Relaxed structures from a DFT study of gaseous SiBr3; name: tribromosilyl radical

They can include metastable forms and fragments. An ion may have rearranged or come apart. Learned potentials proposed many of the starting structures.

The cation of SiBr3 (3 Br and 1 Si atoms, charge +1, singlet), relaxed in ωB97X-D3(BJ):
4
pbc="F F F"
Si 0 -0.001 0
Br 0.435 0.395 2.017
Br 1.532 0.07 -1.437
Br -1.967 -0.464 -0.58

The anion of SiBr3 (3 Br and 1 Si atoms, charge -1, singlet), relaxed in ωB97X-D3(BJ):
4
pbc="F F F"
Si -0.359 -0.026 0.803
Br 1.743 0.994 0.488
Br -1.49 1.067 -0.954
Br 0.107 -2.035 -0.338
